Relaxed point defects in Ba5Sn4O13 (P4/mmm)

Each is one defect in a periodic cell, named by the atoms that it adds and removes. Nearby atoms may have rearranged, and its site needn't be the most stable one. Unless it was free, the lattice is the bulk crystal's, which may come from another functional.

O in place of one Sn atom (Ba80O209Sn63, charge -2), loosely relaxed in r2SCAN:
352
Lattice="8.2783 8.2783 0 -8.2783 8.2783 0 0 0 38.1086" pbc="T T T"
Ba 2.06 2.074 1.946
Ba 6.2 10.346 1.95
Ba -2.076 6.214 1.952
Ba 2.057 6.207 1.952
Ba 6.202 6.213 1.954
Ba -2.08 10.346 1.955
Ba 2.06 10.352 1.953
Ba 2.057 14.486 1.952
O -0.008 4.142 2.056
O 4.134 4.14 2.057
O -4.147 8.281 2.057
O -0.005 8.279 2.059
O 4.132 8.281 2.058
O 8.273 8.278 2.056
O -0.008 12.419 2.06
O 4.135 12.418 2.058
O -2.073 2.077 4.57
O 2.028 2.061 4.565
O -6.22 6.22 4.577
O -2.107 6.21 4.578
O 2.06 6.22 4.577
O 6.17 6.197 4.58
O 2.019 10.341 4.581
O -2.079 10.358 4.585
Ba -0.024 4.144 4.727
Ba 4.117 4.145 4.733
Ba -4.16 8.278 4.733
Ba -0.027 8.285 4.736
Ba 4.115 8.275 4.733
Ba 8.252 8.278 4.728
Ba -0.027 12.416 4.736
Ba 4.112 12.425 4.732
Sn 2.039 2.073 6.632
O -2.091 4.142 6.648
O 2.037 4.14 6.629
Sn -2.099 6.215 6.648
O -0.027 6.215 6.633
Sn 2.041 6.208 6.648
O 6.182 8.278 6.635
Sn 2.04 10.35 6.649
Sn 6.18 10.349 6.638
O -4.173 10.352 6.622
O 4.113 10.352 6.612
O 2.04 12.421 6.641
O -0.028 14.49 6.632
Sn 2.04 14.489 6.647
O -0.027 2.07 6.669
O -4.168 6.212 6.667
O 4.111 6.206 6.671
Sn 6.18 6.208 6.651
O -6.238 8.282 6.655
O -2.102 8.283 6.651
O 2.045 8.277 6.661
Sn -2.108 10.349 6.659
O -0.036 10.348 6.687
O -2.1 12.417 6.669
O 2.085 2.097 8.694
Ba -0.044 4.16 8.744
O -2.076 6.215 8.706
O 2.022 6.17 8.713
O 6.205 6.222 8.71
O -2.175 10.341 8.726
O 6.15 10.34 8.698
O 2.079 10.355 8.698
Ba 4.115 12.414 8.748
O 2.021 14.493 8.707
Ba 4.11 4.145 8.771
Ba -4.171 8.277 8.769
Ba -0.031 8.286 8.762
Ba 4.117 8.285 8.751
Ba 8.235 8.262 8.75
Ba -0.03 12.412 8.763
O -0.042 2.099 10.692
Sn 1.998 2.073 10.74
O -2.102 4.148 10.746
O -4.165 6.211 10.717
O 4.114 6.234 10.717
O -2.091 8.287 10.741
O 2.045 8.292 10.716
O -0.021 10.358 10.709
O -2.118 12.41 10.728
O 2.069 12.404 10.728
O 2.037 4.131 10.846
Sn -2.111 6.229 10.79
O -0.026 6.219 10.762
Sn 2.056 6.223 10.787
Sn 6.172 6.193 10.797
O -6.267 8.285 10.757
O 6.2 8.274 10.771
Sn -2.118 10.349 10.807
Sn 2.048 10.349 10.781
O 4.122 10.337 10.77
Sn 6.185 10.347 10.78
O -0.026 14.453 10.765
Sn 2.053 14.476 10.781
O -4.225 10.335 10.896
O -2.079 2.095 12.823
Ba -4.149 4.153 12.839
Ba -0.024 4.281 12.833
O -2.085 6.197 12.837
O 6.175 6.19 12.84
O 2.066 6.312 12.816
Ba 4.141 8.265 12.849
O 2.057 10.346 12.843
O -1.985 10.355 12.823
O 2.071 14.395 12.809
Ba -0.034 8.298 12.858
O -6.396 10.091 12.877
Ba -0.036 12.408 12.861
Ba 0.02 16.417 12.888
Ba 4.025 4.041 13.053
Ba -4.25 8.353 13.061
O 1.264 2.438 14.172
O 0.085 1.782 14.756
O -1.906 4.106 14.899
O -4.087 6.033 14.91
Sn -2.055 6.208 14.941
O -0.009 6.305 14.895
Sn 2.079 6.31 14.934
O 4.179 6.321 14.912
O -6.159 8.063 14.937
O -2.063 8.254 14.916
O 2.102 8.326 14.914
O 6.251 8.309 14.885
Sn -2.029 10.348 14.936
O 0.012 10.326 14.919
O -3.986 10.36 14.899
Sn 2.068 10.355 14.932
O 4.136 10.396 14.929
Sn 6.17 10.353 14.876
O -2.031 12.437 14.925
O 2.037 12.386 14.905
O -0.019 14.431 14.902
Sn 2.083 14.402 14.935
Sn -2.063 14.485 14.939
O 2.117 4.37 14.96
Ba -4.281 8.434 16.846
O -1.917 2.062 16.937
Ba 0.184 4.065 16.906
Ba -8.084 8.326 16.905
Ba -4.267 12.273 16.862
Ba -4.096 4.157 17.018
O -2.053 6.187 16.993
O 6.221 6.235 16.995
O 2.093 6.32 17.033
Ba -0.016 8.271 17.017
Ba 4.185 8.262 17.011
O -1.985 10.343 17.029
O 2.068 10.355 16.997
Ba -0.018 12.428 17.015
O 2.099 14.372 17.037
O 2.041 2.076 17.163
Sn -2.023 2.068 19.039
Sn -2.046 6.208 19.033
O 4.182 10.339 19.006
Sn -2.047 14.487 19.034
O -2.061 4.131 19.065
O 2.101 4.177 19.146
Sn -6.179 6.194 19.074
O -4.108 6.183 19.122
O 0.021 6.206 19.073
Sn 2.097 6.222 19.071
O 4.168 6.248 19.117
O -6.19 8.241 19.143
O -2.016 8.272 19.108
O 2.092 8.297 19.113
O 6.231 8.284 19.079
Sn -6.187 10.348 19.115
O -4.092 10.34 19.126
Sn -2.047 10.347 19.067
Sn 2.101 10.348 19.062
O 0.033 10.356 19.126
O -2.036 12.422 19.101
O 2.113 12.398 19.119
O 0.021 14.464 19.083
O 0 2.077 19.203
Ba -4.107 4.135 21.106
Ba 0.012 4.153 21.094
O -2.029 6.195 21.134
O 2.071 6.239 21.149
Ba -4.107 8.266 21.086
Ba 0.019 8.278 21.107
Ba 4.171 8.282 21.105
O -2.047 10.349 21.148
O 2.141 10.345 21.144
O 6.164 10.351 21.139
Ba -4.108 12.429 21.086
Ba 0.019 12.417 21.106
O -2.033 14.495 21.135
Ba 0.012 16.543 21.094
O -6.158 10.346 21.153
O 2.072 14.461 21.15
Sn -2.054 2.069 23.181
O 0.016 2.067 23.192
O -2.05 4.139 23.224
O 2.083 4.14 23.213
Sn -6.192 6.206 23.186
O -4.122 6.203 23.205
Sn -2.053 6.208 23.181
O 0.016 6.214 23.238
Sn 2.087 6.211 23.186
O 4.156 6.209 23.206
O -6.191 8.277 23.216
O -2.055 8.277 23.216
O 2.089 8.281 23.231
O 6.224 8.278 23.22
Sn -6.191 10.347 23.188
Sn -2.053 10.348 23.185
O 0.021 10.345 23.204
Sn 2.091 10.347 23.188
O -4.122 10.35 23.237
O -2.051 12.418 23.22
O 2.086 12.415 23.229
Sn -2.053 14.487 23.181
O 0.016 14.486 23.237
O 4.156 10.349 23.258
Ba -4.123 4.138 25.235
Ba 0.013 4.14 25.232
Ba -8.265 8.277 25.232
Ba -4.123 8.277 25.232
Ba 0.015 8.278 25.234
Ba 4.155 8.279 25.235
Ba -4.123 12.419 25.232
Ba 0.015 12.417 25.234
O -2.031 2.068 25.266
O 2.066 2.07 25.268
O -6.18 6.211 25.268
O -2.07 6.211 25.266
O 2.099 6.204 25.268
O 6.209 6.209 25.266
O -2.038 10.346 25.267
O 2.064 10.349 25.272
Sn -2.056 2.069 27.318
O -2.057 4.139 27.339
O 2.082 4.139 27.346
Sn -6.197 6.209 27.319
Sn -2.059 6.209 27.318
O 0.012 6.208 27.328
Sn 2.082 6.208 27.319
O -6.196 8.278 27.342
O -2.057 8.278 27.343
O 2.082 8.277 27.341
O 6.222 8.278 27.344
Sn -6.198 10.348 27.32
O -4.128 10.347 27.328
Sn -2.058 10.348 27.319
Sn 2.08 10.348 27.32
O 4.152 10.347 27.324
O -2.058 12.417 27.339
O 2.082 12.418 27.343
Sn -2.058 14.487 27.318
O 0.012 14.487 27.328
O 0.012 2.069 27.361
O -4.128 6.209 27.357
O 4.151 6.208 27.356
O 0.01 10.348 27.361
O -2.07 2.07 29.388
Ba -4.128 4.138 29.352
Ba 0.01 4.139 29.353
O -6.208 6.209 29.389
O -2.051 6.208 29.388
O 2.07 6.209 29.389
Ba -8.268 8.277 29.353
Ba -4.128 8.278 29.353
Ba 0.01 8.277 29.353
Ba 4.15 8.279 29.352
O -6.189 10.347 29.389
O -2.07 10.349 29.389
O 2.09 10.347 29.389
Ba -4.128 12.417 29.353
Ba 0.01 12.418 29.353
O -2.051 14.485 29.388
Sn -2.062 2.069 31.449
O 0.008 2.069 31.434
O -2.062 4.139 31.441
O 2.078 4.139 31.437
Sn -6.201 6.208 31.45
O -4.131 6.208 31.434
Sn -2.061 6.209 31.45
O 0.008 6.209 31.445
Sn 2.077 6.208 31.449
O 4.147 6.209 31.434
O -6.201 8.278 31.441
O -2.061 8.278 31.439
O 2.077 8.278 31.441
O 6.217 8.278 31.438
Sn -6.2 10.348 31.449
O -4.132 10.348 31.443
Sn -2.062 10.348 31.449
O 0.008 10.348 31.434
Sn 2.078 10.348 31.45
O 4.147 10.348 31.446
O -2.062 12.417 31.442
O 2.078 12.417 31.439
Sn -2.061 14.487 31.45
O 0.008 14.487 31.445
Ba -4.135 4.137 33.373
Ba 0.007 4.141 33.372
Ba -8.274 8.276 33.372
Ba -4.132 8.28 33.372
Ba 0.004 8.276 33.373
Ba 4.146 8.28 33.373
Ba -4.134 12.416 33.372
Ba 0.007 12.419 33.373
O -2.056 2.07 33.514
O 2.071 2.07 33.514
O -6.196 6.209 33.515
O -2.069 6.208 33.515
O 2.082 6.209 33.514
O 6.21 6.209 33.515
O -2.057 10.348 33.514
O 2.07 10.348 33.515
O -0.001 0.004 36.028
O -4.141 4.144 36.029
O -0.006 4.136 36.027
O 4.139 4.144 36.028
O -4.145 8.275 36.028
O -0.001 8.284 36.029
O 4.133 8.275 36.029
O -0.006 12.414 36.03
Ba 2.07 2.073 36.151
Ba -2.07 6.212 36.151
Ba 2.065 6.209 36.151
Ba 6.208 6.211 36.151
Ba -2.075 10.348 36.152
Ba 6.202 10.348 36.15
Ba 2.069 10.351 36.151
Ba 2.064 14.486 36.151
O -0.006 2.071 38.097
O -2.075 4.141 38.097
Sn -0.005 4.141 38.097
O 2.065 4.141 38.093
Sn 4.133 4.14 38.098
O -4.145 6.21 38.099
O -0.006 6.21 38.094
O 4.134 6.21 38.099
O -6.214 8.279 38.097
Sn -4.144 8.28 38.098
O -2.075 8.28 38.096
Sn -0.006 8.279 38.1
O 2.064 8.28 38.099
Sn 4.134 8.28 38.099
O 6.204 8.279 38.095
Sn 8.273 8.279 38.097
O -4.144 10.349 38.094
O -0.006 10.349 38.1
O 4.133 10.349 38.095
O -2.075 12.419 38.1
Sn -0.005 12.419 38.1
O 2.064 12.419 38.097
Sn 4.133 12.418 38.099
O -0.006 14.488 38.095

O in place of one Sn atom (Ba80O209Sn63, charge -4), relaxed in r2SCAN:
352
Lattice="8.2783 8.2783 0 -8.2783 8.2783 0 0 0 38.1086" pbc="T T T"
O 0.001 4.137 2.037
O 4.138 4.138 2.037
Ba -2.07 6.207 1.957
Ba 2.069 6.206 1.957
O -4.138 8.275 2.037
O -0.002 8.276 2.035
O 4.14 8.275 2.035
O 8.276 8.276 2.037
Ba -6.209 10.345 1.957
Ba -2.071 10.346 1.956
Ba 2.069 10.345 1.954
Ba 6.208 10.346 1.956
O 0.001 12.415 2.035
O 4.138 12.415 2.035
Ba -2.07 14.485 1.957
Ba 2.069 14.486 1.957
O -2.063 2.076 4.543
O -6.21 6.229 4.546
O -2.073 6.206 4.545
O 2.068 6.215 4.545
O -6.21 10.339 4.546
O 2.068 10.341 4.536
O -2.079 10.355 4.544
O -2.07 14.484 4.545
Ba 0.001 0.002 4.735
Ba -4.138 4.143 4.727
Ba -0.005 4.141 4.733
Ba 4.141 4.142 4.734
Ba -4.144 8.28 4.734
Ba 0.001 8.28 4.728
Ba 4.135 8.279 4.728
Ba -0.005 12.421 4.728
Sn -2.072 2.072 6.625
O -0.002 2.072 6.61
Sn 2.068 2.074 6.625
O -2.073 4.142 6.606
O 2.067 4.142 6.588
Sn -6.21 6.211 6.629
O -4.141 6.211 6.6
Sn -2.072 6.212 6.629
O -0.003 6.213 6.597
Sn 2.068 6.211 6.628
O 4.139 6.213 6.598
Sn 6.208 6.212 6.63
O -6.21 8.283 6.629
O -2.071 8.281 6.59
O 2.068 8.283 6.602
O 6.207 8.281 6.59
O -4.141 10.351 6.61
Sn -2.07 10.351 6.626
O -0.001 10.351 6.583
Sn 2.068 10.353 6.619
O 4.137 10.351 6.582
O -2.07 12.421 6.606
O 2.068 12.421 6.567
O -0.002 14.49 6.6
O 2.068 2.104 8.664
Ba -4.145 4.146 8.748
O -2.071 6.221 8.674
O 2.067 6.216 8.667
O 6.207 6.22 8.675
Ba 0 8.28 8.743
Ba 4.135 8.279 8.743
O -2.037 10.342 8.664
O 6.171 10.341 8.662
O 2.068 10.388 8.659
Ba 0.001 12.424 8.748
O 2.067 14.437 8.667
Ba -0.011 4.161 8.762
Ba 4.147 4.162 8.766
Ba -4.128 8.272 8.769
Ba 8.263 8.27 8.769
O -6.213 8.254 10.63
O 2.065 8.304 10.642
O -0.042 2.082 10.658
Sn 2.068 2.079 10.715
O -2.096 4.146 10.699
O 2.067 4.186 10.696
O -4.139 6.194 10.706
O -0.008 6.226 10.711
O 4.143 6.232 10.71
O -2.045 8.28 10.715
O 6.183 8.278 10.714
O -4.103 10.357 10.66
O 0.013 10.356 10.702
O 4.122 10.35 10.702
O -2.052 12.425 10.701
O 2.07 12.414 10.739
O -0.004 14.468 10.708
Sn -6.211 6.216 10.773
Sn -2.078 6.218 10.791
Sn 2.068 6.229 10.78
Sn 6.211 6.216 10.794
Sn -2.058 10.349 10.763
Sn 6.191 10.346 10.76
Sn 2.067 10.354 10.769
O -6.211 10.33 12.654
Ba -4.128 4.181 12.847
O -2.064 6.187 12.827
O 2.067 6.455 12.796
Ba -0.04 8.268 12.832
Ba 4.175 8.268 12.832
O 2.069 10.321 12.835
O -1.974 10.363 12.794
O 6.112 10.363 12.793
Ba -0.016 12.459 12.846
O 2.068 14.448 12.805
O -2.079 14.467 12.83
Ba 0.008 3.983 12.902
Ba -4.179 12.253 12.936
Ba 0.156 0.167 13.027
Ba -4.294 8.444 13.028
O 2.031 4.427 14.373
O -0.207 2.052 14.908
O -2.131 4.16 14.929
O -4.12 6.171 14.919
Sn -2.063 6.208 14.921
O -0.002 6.246 14.933
O 4.137 6.196 14.932
Sn 6.201 6.206 14.921
Sn 2.069 6.348 14.904
O -6.205 8.126 14.934
O -1.988 8.251 14.906
O 6.102 8.251 14.907
O -3.927 10.333 14.913
Sn -1.99 10.343 14.92
O 0.032 10.347 14.92
Sn 6.133 10.344 14.918
Sn 2.071 10.377 14.922
O 4.111 10.378 14.92
O -1.985 12.435 14.933
O 2.057 12.418 14.893
O -0.021 14.469 14.921
Sn 2.069 14.453 14.923
O 2.092 8.346 15.002
O 2.096 3.507 15.485
Ba 0.151 0.155 16.822
Ba -4.285 8.434 16.821
Ba 0.074 3.964 16.892
Ba -4.185 12.25 16.917
Ba -4.12 4.17 16.994
O -2.071 6.215 17.011
O 2.07 6.189 16.986
O 6.208 6.213 17.011
Ba -0.032 8.25 17
Ba 4.174 8.25 17.002
O 6.119 10.321 17.048
O 2.071 10.403 17.007
Ba -0.014 12.447 16.996
O 2.071 14.4 17.043
O -1.972 10.323 17.05
O -6.205 10.238 17.245
Sn -2.072 6.197 19.04
Sn 2.071 6.181 19.039
Sn -2.063 14.477 19.042
O -2.102 4.129 19.134
O -4.134 6.174 19.147
O 0.002 6.205 19.125
O 4.141 6.209 19.125
O 2.07 8.262 19.066
Sn -2.052 10.329 19.082
Sn 2.072 10.335 19.062
O 4.124 10.325 19.146
Sn 6.197 10.33 19.08
O -2.036 12.408 19.137
O -0.002 14.449 19.145
Sn 2.072 14.47 19.077
O -0.041 2.06 19.21
O 2.075 4.146 19.212
O -6.208 8.217 19.245
O -2.034 8.259 19.163
O 6.181 8.259 19.163
Sn -6.206 10.317 19.164
O -4.092 10.335 19.212
O 0.02 10.331 19.15
O 2.073 12.396 19.163
Ba -0.013 4.139 21.093
Ba -4.12 8.245 21.093
Ba 0.008 8.256 21.1
Ba 4.135 8.256 21.1
Ba -4.122 12.418 21.095
Ba 0.004 12.404 21.107
Ba 4.139 12.404 21.107
Ba -0.015 16.524 21.093
O -2.06 6.18 21.162
O 2.071 6.248 21.161
O -6.207 10.33 21.198
O -2.027 10.348 21.179
O 2.073 10.299 21.168
O 6.168 10.349 21.178
O 2.07 14.435 21.182
O -2.074 14.46 21.163
O 2.07 4.128 23.244
Sn -2.067 6.195 23.194
Sn 2.071 6.196 23.191
O -2.065 8.264 23.249
O 6.205 8.264 23.249
Sn -6.207 10.334 23.214
Sn -2.065 10.334 23.2
Sn 2.071 10.332 23.201
Sn 6.207 10.334 23.199
Sn -2.07 14.474 23.194
Sn 2.071 14.471 23.2
O -0.001 2.055 23.258
O -2.069 4.127 23.28
O -4.136 6.194 23.264
O 0.002 6.196 23.263
O 4.14 6.194 23.261
O -6.207 8.264 23.274
O 2.072 8.265 23.289
O -4.136 10.335 23.26
O 0.004 10.333 23.277
O 4.137 10.334 23.279
O -2.066 12.405 23.279
O 2.07 12.398 23.262
O -0.001 14.474 23.266
Ba -0.001 4.13 25.236
Ba -4.135 8.263 25.237
Ba 0.003 8.266 25.239
Ba 4.138 8.266 25.239
Ba -4.137 12.409 25.236
Ba 0.002 12.403 25.239
Ba 4.14 12.403 25.239
Ba -0.002 16.542 25.237
O 2.069 2.072 25.294
O -2.067 6.21 25.289
O 2.071 6.181 25.288
O 6.207 6.21 25.29
O -2.071 10.324 25.291
O 2.07 10.348 25.296
O 6.214 10.324 25.291
O 2.071 14.465 25.291
Sn -2.069 6.199 27.329
Sn 2.07 6.198 27.328
Sn -6.208 10.339 27.332
Sn -2.069 10.338 27.33
Sn 2.07 10.338 27.33
Sn 6.21 10.338 27.33
Sn -2.069 14.478 27.329
Sn 2.07 14.477 27.33
O 0.001 2.06 27.375
O -2.069 4.129 27.356
O 2.071 4.129 27.383
O -4.139 6.2 27.37
O 0.001 6.198 27.369
O 4.14 6.198 27.371
O -6.208 8.269 27.358
O -2.069 8.269 27.383
O 2.07 8.267 27.355
O 6.21 8.269 27.383
O -4.139 10.337 27.373
O 0 10.338 27.373
O 4.141 10.337 27.371
O -2.07 12.408 27.356
O 2.07 12.408 27.384
O 0.001 14.477 27.368
O -2.07 2.07 29.402
Ba 0 4.13 29.356
O -6.209 6.21 29.402
O -2.068 6.19 29.402
O 2.069 6.21 29.402
Ba -4.139 8.269 29.357
Ba 0.001 8.268 29.356
Ba 4.139 8.268 29.356
O -6.207 10.33 29.403
O -2.07 10.349 29.402
O 2.071 10.327 29.402
Ba -4.138 12.408 29.357
Ba 0 12.408 29.356
Ba 4.14 12.408 29.356
O -2.069 14.468 29.402
Ba 0.001 16.547 29.356
O 0 2.06 31.447
O 2.07 4.131 31.442
O -4.139 6.2 31.449
O 4.14 6.2 31.449
O -2.069 8.27 31.441
O 6.209 8.27 31.441
O -4.139 10.339 31.449
O 0 10.339 31.449
O 4.139 10.339 31.45
O 2.07 12.409 31.44
O 0 14.478 31.45
O -2.069 4.13 31.457
Sn -2.069 6.2 31.455
O 0 6.2 31.451
Sn 2.07 6.2 31.456
O -6.209 8.27 31.455
O 2.07 8.269 31.46
Sn -6.208 10.339 31.456
Sn -2.069 10.339 31.455
Sn 2.07 10.339 31.456
Sn 6.209 10.339 31.455
O -2.069 12.409 31.457
Sn -2.069 14.478 31.455
Sn 2.07 14.478 31.455
Ba 0.002 4.13 33.375
Ba -4.137 8.27 33.374
Ba -0.002 8.269 33.375
Ba 4.141 8.27 33.375
Ba -4.141 12.408 33.375
Ba 0.002 12.409 33.375
Ba 4.137 12.409 33.374
Ba -0.002 16.548 33.374
O -2.07 6.205 33.518
O 2.07 6.196 33.518
O -6.209 10.343 33.518
O -2.069 10.336 33.518
O 2.069 10.345 33.518
O 6.21 10.336 33.518
O -2.07 14.484 33.518
O 2.07 14.475 33.518
O -4.137 4.137 36.017
O -0.002 4.135 36.019
O -8.276 8.276 36.019
O -4.142 8.275 36.019
O 0.001 8.276 36.017
O 4.138 8.274 36.018
O -4.138 12.414 36.019
O -0.002 12.415 36.018
Ba -2.069 6.206 36.151
Ba 2.069 6.203 36.151
Ba -6.208 10.345 36.151
Ba -2.071 10.343 36.151
Ba 2.07 10.345 36.151
Ba 6.208 10.343 36.151
Ba -2.069 14.484 36.151
Ba 2.069 14.483 36.151
O 0 2.067 38.079
O -2.07 4.136 38.078
Sn 0 4.136 38.09
O 2.069 4.136 38.077
O -4.14 6.206 38.077
O 0 6.206 38.077
O 4.139 6.206 38.077
O -6.209 8.276 38.08
Sn -4.139 8.275 38.09
O -2.07 8.275 38.077
Sn -0.001 8.275 38.088
O 2.069 8.275 38.076
Sn 4.139 8.275 38.088
O 6.208 8.275 38.076
O -4.14 10.345 38.079
O -0.001 10.345 38.076
O 4.139 10.345 38.076
Sn -4.14 12.415 38.09
O -2.07 12.415 38.078
Sn 0 12.415 38.089
O 2.069 12.415 38.075
Sn 4.139 12.415 38.088
O 0 14.484 38.077
Sn -0.001 16.553 38.09
